Relaxed crystal structures

CaIr2H4 (I41/a), relaxed in r2SCAN:
{"group": "I4_1/a", "origin": 2, "cell": {"a": 5.771, "c": 8.096}, "sites": [["Ca", "4a", 0, 0.25, 0.125], ["Ir", "8d", 0, 0, 0.5], ["H", "16f", 0.1813, 0.0203, 0.3337]]}

LaRh2H4 (I41/a), relaxed in r2SCAN:
{"group": "I4_1/a", "origin": 2, "cell": {"a": 5.857, "c": 8.584}, "sites": [["La", "4a", 0, 0.25, 0.125], ["Rh", "8d", 0, 0, 0.5], ["H", "16f", 0.1639, 0.0039, 0.3341]]}

Sr2Pd4H (F-43m), relaxed in r2SCAN:
{"group": "F-43m", "cell": {"a": 8.007}, "sites": [["Sr", "4a", 0, 0, 0], ["Sr", "4c", 0.25, 0.25, 0.25], ["Pd", "16e", 0.6292, 0.6292, 0.6292], ["H", "4b", 0.5, 0.5, 0.5]]}

RaPd2 (Fd-3m), relaxed in r2SCAN:
{"group": "Fd-3m", "origin": 2, "cell": {"a": 8.156}, "sites": [["Ra", "8a", 0.125, 0.125, 0.125], ["Pd", "16d", 0.5, 0.5, 0.5]]}

Ba2Pd4H (F-43m), relaxed in r2SCAN:
{"group": "F-43m", "cell": {"a": 8.17}, "sites": [["Ba", "4a", 0, 0, 0], ["Ba", "4c", 0.25, 0.25, 0.25], ["Pd", "16e", 0.6293, 0.6293, 0.6293], ["H", "4b", 0.5, 0.5, 0.5]]}

BaPd2 (Fd-3m), relaxed in PBE:
{"group": "Fd-3m", "origin": 2, "cell": {"a": 8.081}, "sites": [["Ba", "8a", 0.125, 0.125, 0.125], ["Pd", "16d", 0.5, 0.5, 0.5]]}

BaPd2H (Fd-3m), relaxed in r2SCAN:
{"group": "Fd-3m", "origin": 2, "cell": {"a": 8.328}, "sites": [["Ba", "8a", 0.125, 0.125, 0.125], ["Pd", "16d", 0.5, 0.5, 0.5], ["H", "8b", 0.375, 0.375, 0.375]]}
